Relaxed structures: Pnma GdScO3(100) on P4mm BaTiO3(110)

1 cell of GdScO3(100) on 2 of BaTiO3(110), with [001] along [1-10]; the film is strained by +3.1% and +2.1% in the plane and −1.6% along its normal. The learned potential PET-MAD placed the film on the substrate, for up to three pairs of terminations. DFT then relaxed up to 6 Å on each side of the interface, with the rest of the substrate held and the rest of the film rigid, and the same atoms of each slab alone.

The interface (14 Ba, 14 Gd, 84 O, 14 Sc and 14 Ti atoms), relaxed in r2SCAN+rVV10:
140
Lattice="0 5.6231 0 -8.0758 0 0 0 0 51.84" pbc="T T F"
O -6.103 1.396 6.729
O -2.065 1.396 6.729
Ba -4.04 5.618 7.75
Ba -0.002 5.618 7.75
O -4.111 2.929 7.912
O -0.073 2.929 7.912
Ti -6.017 2.592 7.993
Ti -1.979 2.592 7.993
O -6.12 4.353 9.235
O -2.082 4.353 9.235
O -6.091 1.456 9.399
O -2.053 1.456 9.399
Ba -8.06 2.79 10.749
Ba -4.022 2.79 10.749
Ti -5.972 5.542 10.705
Ti -1.935 5.542 10.705
O -4.129 5.612 10.703
O -0.091 5.612 10.703
O -6.101 1.406 12.131
O -2.063 1.406 12.131
O -6.101 4.217 12.131
O -2.063 4.217 12.131
Ba -8.063 0 13.537
Ba -4.025 0 13.537
Ti -5.989 2.812 13.537
O -4.123 2.812 13.537
Ti -1.951 2.812 13.537
O -0.085 2.812 13.537
O -6.101 1.406 14.943
O -2.063 1.406 14.943
O -6.101 4.217 14.943
O -2.063 4.217 14.943
Ti -5.989 0 16.348
O -4.123 0 16.348
Ti -1.951 0 16.348
O -0.085 0 16.348
Ba -8.063 2.812 16.348
Ba -4.025 2.812 16.348
O -6.101 1.406 17.754
O -2.063 1.406 17.754
O -6.101 4.217 17.754
O -2.063 4.217 17.754
Ba -8.063 0 19.16
Ba -4.025 0 19.16
Ti -5.989 2.812 19.16
O -4.123 2.812 19.16
Ti -1.951 2.812 19.16
O -0.085 2.812 19.16
O -6.106 1.398 20.556
O -2.064 1.413 20.553
O -6.1 4.207 20.574
O -2.07 4.221 20.572
Ti -5.971 0.017 21.966
O -4.125 0.021 21.961
Ba -8.061 2.82 21.981
Ba -4.024 2.817 21.966
Ti -1.953 5.619 21.965
O -0.095 5.61 21.961
O -6.119 1.403 23.337
O -2.037 1.443 23.343
O -6.05 4.222 23.42
O -2.111 4.267 23.399
Ba -8.072 5.619 24.685
O -4.099 2.663 24.814
Ti -5.953 2.792 24.809
Ti -1.999 2.775 24.808
Ba -4.03 5.602 24.786
O -0.101 3.026 24.871
O -6.412 1.439 26.046
O -1.756 1.387 26.038
O -5.83 4.001 26.368
O -2.337 3.966 26.379
Gd -0.018 2.811 27.286
O -4.068 0.705 27.469
Sc -6.042 0.09 27.601
Sc -2.087 0.072 27.608
Gd -4.063 2.938 27.742
O -0.03 5.048 27.766
O -6.664 1.72 28.728
O -1.463 1.716 28.721
O -5.54 4.52 29.208
O -2.602 4.512 29.212
O -4.066 2.176 30.005
Gd -0.021 0.192 30.051
Sc -2.062 2.864 30.35
Sc -6.067 2.872 30.352
O -0.027 3.584 30.613
Gd -4.066 5.578 30.627
O -6.625 1.195 31.482
O -1.499 1.183 31.476
O -5.516 4.021 32.027
O -2.611 3.987 32.033
Gd -0.03 2.773 32.837
O -4.049 0.809 32.855
Sc -6.085 0.076 33.155
Sc -2.045 0.076 33.155
Gd -4.061 3.001 33.469
O -0.045 4.971 33.454
O -6.65 1.755 34.28
O -1.481 1.793 34.275
O -5.518 4.604 34.858
O -2.612 4.57 34.853
Gd -0.024 0.194 35.665
O -4.082 2.161 35.679
Sc -6.083 2.89 35.978
Sc -2.044 2.891 35.978
O -0.01 3.622 36.278
Gd -4.069 5.585 36.294
O -6.649 1.175 37.1
O -1.476 1.213 37.107
O -5.516 4.021 37.676
O -2.611 3.987 37.681
O -4.049 0.809 38.503
Gd -0.03 2.773 38.486
Sc -6.085 0.076 38.804
Sc -2.045 0.076 38.804
Gd -4.061 3.001 39.117
O -0.045 4.971 39.103
O -6.65 1.755 39.929
O -1.481 1.793 39.924
O -5.516 4.543 40.45
O -2.621 4.554 40.455
Gd -0.028 0.184 41.267
O -4.067 2.193 41.413
Sc -6.109 2.916 41.615
Sc -2.021 2.921 41.616
Gd -4.069 5.526 41.937
O -0.027 3.616 41.977
O -6.597 1.126 42.599
O -1.534 1.129 42.596
O -5.516 4.104 43.262
O -2.616 4.106 43.265
O -4.066 0.639 44.146
Sc -6.204 0.295 44.339
Sc -1.926 0.295 44.335
Gd -0.028 3.008 44.253
Gd -4.066 2.772 44.415
O -0.027 5.133 44.71
O -6.231 2.134 45.144
O -1.901 2.134 45.141

The strained slab of Pnma GdScO3(100) alone (14 Gd, 42 O and 14 Sc atoms), relaxed in r2SCAN+rVV10:
70
Lattice="0 5.6231 0 -8.0758 0 0 0 0 32" pbc="T T F"
O -5.934 3.69 6.794
O -2.183 3.689 6.79
O -4.06 0.665 7.263
Gd -0.022 3.036 7.531
Sc -5.958 5.516 7.611
Sc -2.163 5.515 7.612
Gd -4.057 2.824 7.733
O -0.022 5.204 7.769
O -6.611 1.682 8.697
O -1.511 1.678 8.695
O -5.587 4.641 9.345
O -2.547 4.629 9.34
Gd -0.017 0.249 10.022
O -4.063 2.192 10.02
Sc -6.053 2.867 10.351
Sc -2.07 2.861 10.351
O -0.025 3.565 10.487
Gd -4.061 5.603 10.701
O -6.632 1.242 11.521
O -1.486 1.229 11.515
O -5.514 4.031 12.049
O -2.608 3.997 12.055
O -4.046 0.819 12.877
Gd -0.028 2.783 12.86
Sc -6.082 0.086 13.177
Sc -2.042 0.087 13.177
Gd -4.058 3.011 13.491
O -0.043 4.981 13.476
O -6.647 1.765 14.303
O -1.478 1.803 14.297
O -5.516 4.614 14.881
O -2.609 4.58 14.876
Gd -0.021 0.204 15.687
O -4.08 2.171 15.701
Sc -6.08 2.9 16
Sc -2.041 2.901 16
O -0.007 3.632 16.3
Gd -4.066 5.595 16.317
O -6.647 1.185 17.122
O -1.474 1.223 17.13
O -5.514 4.031 17.698
O -2.608 3.997 17.704
O -4.046 0.819 18.526
Gd -0.028 2.783 18.508
Sc -6.082 0.086 18.826
Sc -2.042 0.087 18.826
Gd -4.058 3.011 19.14
O -0.043 4.981 19.125
O -1.478 1.803 19.946
O -6.647 1.765 19.951
O -5.513 4.553 20.472
O -2.618 4.564 20.477
Gd -0.025 0.194 21.29
O -4.064 2.203 21.436
Sc -6.106 2.926 21.637
Sc -2.018 2.932 21.638
O -0.024 3.626 22
Gd -4.066 5.536 21.959
O -6.594 1.136 22.622
O -1.531 1.139 22.619
O -5.513 4.114 23.284
O -2.613 4.116 23.287
O -4.063 0.649 24.169
Gd -0.026 3.018 24.275
Sc -6.201 0.305 24.361
Sc -1.924 0.305 24.357
Gd -4.063 2.782 24.437
O -0.024 5.143 24.732
O -6.228 2.144 25.166
O -1.898 2.144 25.164
